Relaxed structures from a DFT study of the Σ85 (760)[001] symmetric tilt grain boundary in fcc Al

They can include metastable forms and reference structures, such as a clean host or a free molecule. Learned potentials proposed many of the starting structures, and made any amorphous part.

One form of the boundary (Al142), relaxed in r2SCAN:
142
Lattice="3.9947 0 0 1.9973 18.4145 0 0 0 31.109" pbc="T T T"
Al 4.993 16.121 0.116
Al 2.996 0.53 0.156
Al 2.996 3.357 0.22
Al 2.996 6.198 0.399
Al 2.996 9.048 0.849
Al 2.996 11.821 1.292
Al 2.996 14.597 1.5
Al 0.999 1.831 1.584
Al 2.996 17.421 1.557
Al 0.999 4.662 1.667
Al 0.999 7.53 1.913
Al 4.993 10.329 2.55
Al 4.993 13.072 2.893
Al 2.996 0.327 2.979
Al 2.996 3.153 3.005
Al 4.993 15.904 2.961
Al 2.996 5.994 3.113
Al 2.996 8.869 3.705
Al 2.996 11.53 4.322
Al 0.999 1.673 4.395
Al 0.999 4.478 4.416
Al 2.996 14.398 4.373
Al 2.996 17.255 4.387
Al 0.999 7.297 4.531
Al 2.996 0.238 5.801
Al 2.996 3.061 5.801
Al 2.996 5.873 5.801
Al 4.993 9.9 5.801
Al 4.993 12.896 5.801
Al 4.993 15.801 5.801
Al 0.999 7.297 7.071
Al 0.999 1.673 7.207
Al 0.999 4.478 7.185
Al 2.996 14.398 7.228
Al 2.996 17.255 7.214
Al 2.996 11.53 7.279
Al 2.996 8.869 7.896
Al 2.996 5.994 8.489
Al 2.996 0.327 8.622
Al 2.996 3.153 8.596
Al 4.993 15.904 8.64
Al 4.993 13.072 8.708
Al 4.993 10.329 9.051
Al 0.999 7.53 9.688
Al 0.999 4.662 9.934
Al 0.999 1.831 10.018
Al 2.996 17.421 10.045
Al 2.996 14.597 10.101
Al 2.996 11.821 10.309
Al 2.996 9.048 10.752
Al 2.996 6.198 11.202
Al 2.996 0.53 11.445
Al 2.996 3.357 11.382
Al 4.993 16.121 11.485
Al 4.993 13.319 11.622
Al 4.993 10.527 11.934
Al 0.999 7.714 12.412
Al 0.999 4.879 12.708
Al 0.999 2.056 12.833
Al 2.996 17.65 12.88
Al 2.996 14.833 12.962
Al 2.996 12.021 13.17
Al 2.996 9.207 13.578
Al 2.996 6.393 13.986
Al 2.996 3.582 14.194
Al 2.996 0.765 14.276
Al 4.993 16.359 14.323
Al 4.993 13.536 14.448
Al 4.993 10.7 14.744
Al 0.999 7.888 15.222
Al 0.999 5.096 15.534
Al 0.999 2.293 15.67
Al 2.996 17.884 15.71
Al 2.996 15.058 15.774
Al 2.996 12.216 15.954
Al 2.996 9.366 16.403
Al 2.996 6.593 16.847
Al 2.996 0.993 17.111
Al 2.996 3.817 17.054
Al 4.993 16.583 17.138
Al 4.993 13.752 17.222
Al 4.993 10.885 17.467
Al 0.999 8.085 18.104
Al 0.999 5.343 18.448
Al 0.999 2.511 18.516
Al 2.996 18.088 18.534
Al 2.996 15.262 18.56
Al 2.996 12.421 18.667
Al 2.996 9.546 19.26
Al 2.996 1.159 19.941
Al 2.996 4.016 19.928
Al 2.996 6.884 19.876
Al 4.993 16.741 19.949
Al 4.993 13.936 19.971
Al 4.993 11.118 20.085
Al 0.999 2.614 21.355
Al 0.999 5.518 21.355
Al 0.999 8.515 21.355
Al 2.996 12.542 21.355
Al 2.996 15.353 21.355
Al 2.996 18.177 21.355
Al 4.993 11.118 22.625
Al 4.993 13.936 22.739
Al 2.996 1.159 22.769
Al 2.996 4.016 22.782
Al 2.996 6.884 22.834
Al 4.993 16.741 22.761
Al 2.996 9.546 23.451
Al 2.996 12.421 24.043
Al 0.999 2.511 24.194
Al 2.996 15.262 24.151
Al 2.996 18.088 24.177
Al 0.999 5.343 24.262
Al 0.999 8.085 24.606
Al 4.993 10.885 25.243
Al 4.993 13.752 25.489
Al 2.996 0.993 25.599
Al 4.993 16.583 25.572
Al 2.996 3.817 25.656
Al 2.996 6.593 25.863
Al 2.996 9.366 26.307
Al 2.996 12.216 26.757
Al 2.996 15.058 26.936
Al 0.999 2.293 27.04
Al 2.996 17.884 27
Al 0.999 5.096 27.176
Al 0.999 7.888 27.488
Al 4.993 10.7 27.966
Al 4.993 13.536 28.262
Al 2.996 0.765 28.434
Al 4.993 16.359 28.387
Al 2.996 3.582 28.516
Al 2.996 6.393 28.724
Al 2.996 9.207 29.132
Al 2.996 12.021 29.54
Al 2.996 14.833 29.749
Al 2.996 17.65 29.831
Al 0.999 2.056 29.877
Al 0.999 4.879 30.003
Al 0.999 7.714 30.299
Al 4.993 10.527 30.777
Al 4.993 13.319 31.088

One form of the boundary (Al146), relaxed in r2SCAN:
146
Lattice="3.9947 0 0 1.9973 18.4145 0 0 0 32.1517" pbc="T T T"
Al 2.996 0.276 0.249
Al 4.993 15.893 0.178
Al 2.996 3.09 0.293
Al 2.996 5.916 0.354
Al 2.996 8.782 0.476
Al 2.996 11.693 1.058
Al 2.996 14.354 1.645
Al 0.999 1.612 1.707
Al 0.999 4.435 1.731
Al 2.996 17.196 1.687
Al 0.999 7.251 1.767
Al 4.993 10.095 1.88
Al 2.996 0.167 3.141
Al 2.996 3 3.141
Al 2.996 5.825 3.141
Al 2.996 8.65 3.141
Al 4.993 12.713 3.141
Al 4.993 15.704 3.141
Al 4.993 10.095 4.403
Al 0.999 7.251 4.516
Al 0.999 1.612 4.576
Al 0.999 4.435 4.551
Al 2.996 14.354 4.638
Al 2.996 17.196 4.596
Al 2.996 11.693 5.225
Al 2.996 8.782 5.806
Al 2.996 5.916 5.929
Al 2.996 0.276 6.034
Al 2.996 3.09 5.989
Al 4.993 15.893 6.104
Al 4.993 13.168 6.414
Al 4.993 10.356 6.995
Al 0.999 7.44 7.242
Al 0.999 4.59 7.372
Al 0.999 1.781 7.453
Al 2.996 17.411 7.539
Al 2.996 14.665 7.725
Al 2.996 11.895 8.078
Al 2.996 9.004 8.479
Al 2.996 6.116 8.698
Al 2.996 3.291 8.844
Al 2.996 0.506 8.952
Al 4.993 16.161 9.094
Al 4.993 13.392 9.321
Al 4.993 10.559 9.679
Al 0.999 7.656 9.961
Al 0.999 4.805 10.191
Al 0.999 2.015 10.349
Al 2.996 17.663 10.482
Al 2.996 14.893 10.642
Al 2.996 12.089 10.884
Al 2.996 9.207 11.179
Al 2.996 6.326 11.475
Al 2.996 3.521 11.716
Al 2.996 0.751 11.876
Al 4.993 16.4 12.009
Al 4.993 13.61 12.168
Al 4.993 10.759 12.398
Al 0.999 7.855 12.68
Al 0.999 5.022 13.037
Al 0.999 2.253 13.264
Al 2.996 17.909 13.406
Al 2.996 15.123 13.514
Al 2.996 12.299 13.66
Al 2.996 9.411 13.88
Al 2.996 6.519 14.28
Al 2.996 3.749 14.633
Al 2.996 1.004 14.819
Al 4.993 16.633 14.905
Al 4.993 13.825 14.987
Al 4.993 10.975 15.117
Al 0.999 8.059 15.363
Al 0.999 5.246 15.945
Al 0.999 2.521 16.254
Al 2.996 18.138 16.325
Al 2.996 12.498 16.43
Al 2.996 15.324 16.369
Al 2.996 9.632 16.552
Al 2.996 6.722 17.134
Al 2.996 4.06 17.72
Al 2.996 1.219 17.763
Al 4.993 11.164 17.842
Al 4.993 13.979 17.807
Al 4.993 16.802 17.783
Al 0.999 8.32 17.956
Al 0.999 2.711 19.217
Al 0.999 5.702 19.217
Al 2.996 9.764 19.217
Al 2.996 12.589 19.217
Al 2.996 15.414 19.217
Al 2.996 18.247 19.217
Al 0.999 8.32 20.479
Al 4.993 11.164 20.592
Al 4.993 13.979 20.627
Al 2.996 1.219 20.672
Al 2.996 4.06 20.714
Al 4.993 16.802 20.651
Al 2.996 6.722 21.301
Al 2.996 9.632 21.882
Al 2.996 12.498 22.004
Al 2.996 15.324 22.065
Al 2.996 18.138 22.11
Al 0.999 2.521 22.18
Al 0.999 5.246 22.49
Al 0.999 8.059 23.071
Al 4.993 10.975 23.318
Al 4.993 13.825 23.448
Al 4.993 16.633 23.529
Al 2.996 1.004 23.615
Al 2.996 3.749 23.801
Al 2.996 6.519 24.154
Al 2.996 9.411 24.555
Al 2.996 12.299 24.774
Al 2.996 15.123 24.92
Al 2.996 17.909 25.028
Al 0.999 2.253 25.17
Al 0.999 5.022 25.397
Al 0.999 7.855 25.755
Al 4.993 10.759 26.037
Al 4.993 13.61 26.267
Al 4.993 16.4 26.425
Al 2.996 0.751 26.558
Al 2.996 3.521 26.718
Al 2.996 6.326 26.96
Al 2.996 9.207 27.255
Al 2.996 12.089 27.551
Al 2.996 14.893 27.792
Al 2.996 17.663 27.952
Al 0.999 2.015 28.085
Al 0.999 4.805 28.244
Al 0.999 7.656 28.474
Al 4.993 10.559 28.756
Al 4.993 13.392 29.113
Al 4.993 16.161 29.34
Al 2.996 0.506 29.482
Al 2.996 3.291 29.59
Al 2.996 6.116 29.736
Al 2.996 9.004 29.955
Al 2.996 11.895 30.356
Al 2.996 14.665 30.709
Al 2.996 17.411 30.895
Al 0.999 1.781 30.981
Al 0.999 4.59 31.063
Al 0.999 7.44 31.192
Al 4.993 10.356 31.439
Al 4.993 13.168 32.02

One form of the boundary (Al140), relaxed in r2SCAN:
140
Lattice="3.9947 0 0 1.9973 18.4145 0 0 0 30.9752" pbc="T T T"
Al 4.993 13.179 0.086
Al 2.996 0.439 0.201
Al 2.996 3.274 0.245
Al 4.993 16.014 0.176
Al 2.996 6.104 0.382
Al 2.996 8.946 0.922
Al 2.996 11.628 1.476
Al 0.999 1.777 1.617
Al 2.996 14.484 1.569
Al 2.996 17.349 1.601
Al 0.999 4.604 1.672
Al 0.999 7.417 1.843
Al 4.993 10.041 2.878
Al 2.996 0.31 3.01
Al 2.996 3.165 3.026
Al 4.993 12.955 2.972
Al 4.993 15.848 3.003
Al 2.996 6.043 3.096
Al 0.999 1.727 4.411
Al 0.999 4.576 4.411
Al 0.999 7.603 4.411
Al 2.996 11.453 4.411
Al 2.996 14.376 4.411
Al 2.996 17.271 4.411
Al 2.996 6.043 5.725
Al 2.996 0.31 5.811
Al 2.996 3.165 5.795
Al 4.993 12.955 5.85
Al 4.993 15.848 5.819
Al 4.993 10.041 5.943
Al 0.999 7.417 6.978
Al 0.999 4.604 7.149
Al 0.999 1.777 7.204
Al 2.996 17.349 7.22
Al 2.996 11.628 7.346
Al 2.996 14.484 7.253
Al 2.996 8.946 7.899
Al 2.996 6.104 8.44
Al 2.996 0.439 8.62
Al 2.996 3.274 8.576
Al 4.993 16.014 8.645
Al 4.993 13.179 8.736
Al 4.993 10.421 9.056
Al 0.999 7.621 9.645
Al 0.999 4.782 9.912
Al 0.999 1.952 10.008
Al 2.996 17.539 10.041
Al 2.996 14.708 10.1
Al 2.996 11.915 10.301
Al 2.996 9.126 10.741
Al 2.996 6.301 11.189
Al 2.996 0.65 11.439
Al 2.996 3.474 11.374
Al 4.993 16.238 11.476
Al 4.993 13.425 11.598
Al 4.993 10.61 11.902
Al 0.999 7.805 12.407
Al 0.999 4.99 12.711
Al 0.999 2.176 12.833
Al 2.996 14.941 12.935
Al 2.996 17.764 12.869
Al 2.996 12.114 13.12
Al 2.996 9.288 13.568
Al 2.996 6.499 14.008
Al 2.996 3.706 14.208
Al 2.996 0.876 14.268
Al 4.993 16.462 14.301
Al 4.993 13.633 14.397
Al 4.993 10.794 14.664
Al 0.999 7.994 15.253
Al 0.999 5.236 15.573
Al 0.999 2.401 15.664
Al 2.996 15.141 15.732
Al 2.996 17.975 15.689
Al 2.996 12.31 15.869
Al 2.996 9.469 16.41
Al 2.996 6.787 16.963
Al 2.996 1.065 17.088
Al 2.996 3.93 17.056
Al 4.993 16.637 17.105
Al 4.993 13.81 17.16
Al 4.993 10.998 17.331
Al 0.999 8.373 18.366
Al 0.999 2.566 18.49
Al 0.999 5.46 18.459
Al 2.996 15.25 18.514
Al 2.996 18.104 18.498
Al 2.996 12.371 18.584
Al 2.996 1.144 19.898
Al 2.996 4.038 19.898
Al 2.996 6.961 19.898
Al 4.993 10.812 19.898
Al 4.993 13.839 19.898
Al 4.993 16.688 19.898
Al 2.996 12.371 21.213
Al 0.999 2.566 21.306
Al 0.999 5.46 21.337
Al 2.996 15.25 21.282
Al 2.996 18.104 21.299
Al 0.999 8.373 21.431
Al 4.993 10.998 22.465
Al 4.993 13.81 22.637
Al 2.996 1.065 22.708
Al 2.996 3.93 22.74
Al 4.993 16.637 22.692
Al 2.996 6.787 22.833
Al 2.996 9.469 23.387
Al 2.996 12.31 23.927
Al 0.999 2.401 24.133
Al 2.996 15.141 24.064
Al 2.996 17.975 24.108
Al 0.999 5.236 24.223
Al 0.999 7.994 24.543
Al 4.993 10.794 25.133
Al 4.993 13.633 25.4
Al 2.996 0.876 25.529
Al 4.993 16.462 25.496
Al 2.996 3.706 25.588
Al 2.996 6.499 25.789
Al 2.996 9.288 26.228
Al 2.996 12.114 26.677
Al 2.996 14.941 26.862
Al 2.996 17.764 26.927
Al 0.999 2.176 26.963
Al 0.999 4.99 27.086
Al 0.999 7.805 27.389
Al 4.993 10.61 27.895
Al 4.993 13.425 28.198
Al 4.993 16.238 28.321
Al 2.996 0.65 28.357
Al 2.996 3.474 28.422
Al 2.996 6.301 28.608
Al 2.996 9.126 29.056
Al 2.996 11.915 29.496
Al 2.996 14.708 29.696
Al 0.999 1.952 29.788
Al 2.996 17.539 29.756
Al 0.999 4.782 29.884
Al 0.999 7.621 30.151
Al 4.993 10.421 30.741

The cleaved cell (Al142), relaxed in r2SCAN with forces of up to 0.13 eV/Å left:
142
Lattice="3.9947 0 0 1.9973 18.4145 0 0 0 44.109" pbc="T T F"
Al 2.996 5.668 6.776
Al 2.996 2.937 7.016
Al 2.996 0.159 7.153
Al 4.994 15.764 7.302
Al 4.994 12.932 7.495
Al 4.994 10.11 7.727
Al 0.999 7.289 7.786
Al 0.999 4.43 8.236
Al 0.999 1.636 8.418
Al 2.996 17.251 8.538
Al 2.996 14.433 8.693
Al 2.996 11.611 8.914
Al 2.996 8.782 9.154
Al 2.996 5.986 9.489
Al 2.996 3.136 9.787
Al 2.996 0.334 9.942
Al 4.994 15.941 10.078
Al 4.994 13.115 10.263
Al 4.994 10.279 10.505
Al 0.999 7.47 10.74
Al 0.999 4.656 11.038
Al 0.999 1.84 11.264
Al 2.996 17.449 11.399
Al 2.996 14.631 11.549
Al 2.996 11.8 11.767
Al 2.996 8.978 12.032
Al 2.996 6.178 12.326
Al 2.996 3.368 12.593
Al 2.996 0.55 12.766
Al 4.994 16.15 12.896
Al 4.994 13.319 13.058
Al 4.994 10.487 13.297
Al 0.999 7.668 13.59
Al 0.999 4.88 13.877
Al 0.999 2.075 14.098
Al 2.996 17.675 14.24
Al 2.996 14.847 14.37
Al 2.996 12.007 14.568
Al 2.996 9.173 14.865
Al 2.996 6.377 15.18
Al 2.996 3.59 15.426
Al 2.996 0.786 15.587
Al 4.994 16.373 15.7
Al 4.994 13.534 15.843
Al 4.994 10.679 16.085
Al 0.999 7.863 16.458
Al 0.999 5.087 16.752
Al 0.999 2.306 16.935
Al 2.996 17.902 17.04
Al 2.996 15.062 17.141
Al 2.996 12.203 17.31
Al 2.996 9.344 17.688
Al 2.996 6.58 18.077
Al 2.996 3.823 18.316
Al 2.996 1.012 18.42
Al 4.994 16.596 18.487
Al 4.994 13.747 18.578
Al 4.994 10.863 18.802
Al 0.999 8.062 19.372
Al 0.999 5.339 19.735
Al 0.999 2.52 19.824
Al 2.996 15.267 19.919
Al 2.996 18.1 19.877
Al 2.996 12.414 20.018
Al 2.996 9.532 20.56
Al 2.996 4.025 21.247
Al 2.996 6.878 21.188
Al 2.996 1.169 21.273
Al 4.994 13.935 21.324
Al 4.994 16.741 21.296
Al 4.994 11.115 21.432
Al 0.999 2.629 22.693
Al 0.999 5.528 22.684
Al 0.999 8.514 22.673
Al 2.996 12.545 22.71
Al 2.996 15.356 22.704
Al 2.996 18.185 22.7
Al 4.994 11.106 23.98
Al 2.996 1.178 24.118
Al 2.996 4.031 24.137
Al 4.994 13.938 24.086
Al 4.994 16.751 24.104
Al 2.996 6.885 24.19
Al 2.996 9.53 24.845
Al 2.996 12.419 25.397
Al 2.996 15.275 25.496
Al 2.996 18.109 25.528
Al 0.999 2.532 25.567
Al 0.999 5.355 25.655
Al 0.999 8.076 26.043
Al 4.994 10.874 26.611
Al 4.994 13.755 26.83
Al 4.994 16.604 26.914
Al 2.996 1.019 26.974
Al 2.996 3.832 27.07
Al 2.996 6.589 27.316
Al 2.996 9.359 27.716
Al 2.996 12.218 28.1
Al 2.996 15.075 28.264
Al 2.996 17.911 28.346
Al 0.999 2.319 28.436
Al 0.999 5.102 28.622
Al 0.999 7.881 28.939
Al 4.994 10.696 29.333
Al 4.994 13.547 29.574
Al 4.994 16.388 29.709
Al 2.996 0.799 29.799
Al 2.996 3.599 29.951
Al 2.996 6.392 30.208
Al 2.996 9.183 30.558
Al 2.996 12.018 30.868
Al 2.996 14.856 31.051
Al 2.996 17.687 31.166
Al 0.999 2.081 31.277
Al 0.999 4.889 31.475
Al 0.999 7.691 31.79
Al 4.994 10.5 32.123
Al 4.994 13.333 32.371
Al 4.994 16.167 32.535
Al 2.996 0.572 32.649
Al 2.996 3.373 32.795
Al 2.996 6.176 33.057
Al 2.996 8.989 33.39
Al 2.996 11.81 33.64
Al 2.996 14.651 33.848
Al 2.996 17.476 33.989
Al 0.999 1.868 34.112
Al 0.999 4.663 34.29
Al 0.999 7.501 34.619
Al 4.994 10.304 34.986
Al 4.994 13.146 35.219
Al 4.994 15.972 35.396
Al 2.996 0.371 35.515
Al 2.996 3.161 35.647
Al 2.996 5.952 35.858
Al 2.996 8.803 36.333
Al 2.996 11.64 36.407
Al 2.996 14.481 36.62
Al 2.996 17.308 36.766
Al 0.999 1.687 36.904
Al 0.999 4.451 37.064
Al 0.999 7.177 37.333

The cleaved cell (Al142), relaxed in r2SCAN with forces of up to 0.14 eV/Å left:
142
Lattice="3.9947 0 0 1.9973 18.4145 0 0 0 44.109" pbc="T T F"
Al 2.996 5.618 6.644
Al 2.996 2.902 6.882
Al 2.996 0.157 7.03
Al 4.994 15.799 7.193
Al 4.994 13.047 7.354
Al 0.999 7.167 7.714
Al 0.999 4.382 8.116
Al 0.999 1.62 8.303
Al 2.996 17.269 8.438
Al 2.996 11.594 8.629
Al 2.996 14.481 8.611
Al 2.996 8.789 8.921
Al 2.996 5.957 9.385
Al 2.996 3.136 9.66
Al 2.996 0.343 9.829
Al 4.994 15.969 9.973
Al 4.994 13.105 10.088
Al 4.994 10.289 10.233
Al 0.999 7.49 10.573
Al 0.999 4.65 10.92
Al 0.999 1.845 11.139
Al 2.996 17.468 11.286
Al 2.996 14.647 11.413
Al 2.996 11.8 11.575
Al 2.996 8.995 11.846
Al 2.996 6.185 12.195
Al 2.996 3.374 12.475
Al 2.996 0.566 12.647
Al 4.994 16.158 12.766
Al 4.994 13.325 12.893
Al 4.994 10.489 13.097
Al 0.999 7.687 13.427
Al 0.999 4.892 13.76
Al 0.999 2.089 13.984
Al 2.996 17.684 14.116
Al 2.996 14.851 14.226
Al 2.996 12.014 14.383
Al 2.996 9.184 14.692
Al 2.996 6.393 15.035
Al 2.996 3.604 15.3
Al 2.996 0.794 15.456
Al 4.994 16.378 15.557
Al 4.994 13.539 15.681
Al 4.994 10.687 15.915
Al 0.999 7.879 16.313
Al 0.999 5.106 16.617
Al 0.999 2.321 16.808
Al 2.996 17.913 16.909
Al 2.996 15.065 16.994
Al 2.996 12.208 17.152
Al 2.996 9.361 17.535
Al 2.996 6.595 17.939
Al 2.996 3.837 18.18
Al 2.996 1.023 18.284
Al 4.994 16.604 18.342
Al 4.994 13.75 18.424
Al 4.994 10.875 18.643
Al 0.999 8.077 19.216
Al 0.999 5.355 19.591
Al 0.999 2.537 19.695
Al 2.996 18.11 19.745
Al 2.996 15.274 19.771
Al 2.996 12.423 19.86
Al 2.996 9.539 20.41
Al 2.996 6.889 21.04
Al 2.996 1.177 21.135
Al 2.996 4.038 21.108
Al 4.994 13.942 21.174
Al 4.994 16.75 21.153
Al 4.994 11.118 21.276
Al 0.999 5.536 22.545
Al 0.999 8.52 22.514
Al 0.999 2.636 22.553
Al 2.996 12.554 22.557
Al 2.996 15.361 22.565
Al 2.996 18.193 22.563
Al 4.994 11.114 23.826
Al 4.994 13.939 23.942
Al 2.996 1.181 23.98
Al 2.996 4.036 23.994
Al 2.996 6.892 24.042
Al 4.994 16.752 23.967
Al 2.996 9.537 24.688
Al 2.996 12.419 25.247
Al 0.999 2.534 25.431
Al 2.996 15.274 25.357
Al 2.996 18.107 25.395
Al 0.999 5.354 25.499
Al 0.999 8.076 25.872
Al 4.994 10.879 26.459
Al 4.994 13.755 26.69
Al 2.996 1.017 26.841
Al 4.994 16.601 26.782
Al 2.996 3.831 26.93
Al 2.996 6.59 27.161
Al 2.996 9.361 27.555
Al 2.996 12.219 27.961
Al 2.996 15.071 28.13
Al 2.996 17.907 28.218
Al 0.999 2.311 28.303
Al 0.999 5.097 28.472
Al 0.999 7.88 28.764
Al 4.994 10.697 29.177
Al 4.994 13.545 29.442
Al 4.994 16.386 29.576
Al 2.996 0.793 29.673
Al 2.996 3.593 29.806
Al 2.996 6.385 30.039
Al 2.996 9.188 30.379
Al 2.996 12.013 30.726
Al 2.996 14.848 30.93
Al 2.996 17.677 31.043
Al 0.999 2.074 31.157
Al 0.999 4.874 31.328
Al 0.999 7.678 31.6
Al 4.994 10.501 31.951
Al 4.994 13.326 32.244
Al 4.994 16.156 32.404
Al 2.996 0.562 32.525
Al 2.996 3.367 32.674
Al 2.996 6.159 32.884
Al 2.996 8.973 33.193
Al 2.996 11.808 33.533
Al 2.996 14.63 33.728
Al 2.996 17.465 33.862
Al 0.999 1.862 33.993
Al 0.999 4.658 34.169
Al 0.999 7.448 34.396
Al 4.994 10.305 34.758
Al 4.994 13.122 35.115
Al 4.994 15.96 35.27
Al 2.996 0.362 35.393
Al 2.996 3.158 35.541
Al 2.996 5.944 35.736
Al 2.996 8.733 35.983
Al 2.996 11.612 36.456
Al 2.996 14.477 36.504
Al 2.996 17.304 36.643
Al 0.999 1.678 36.782
Al 0.999 4.453 36.961
Al 0.999 7.22 37.169
Al 4.994 9.959 37.465
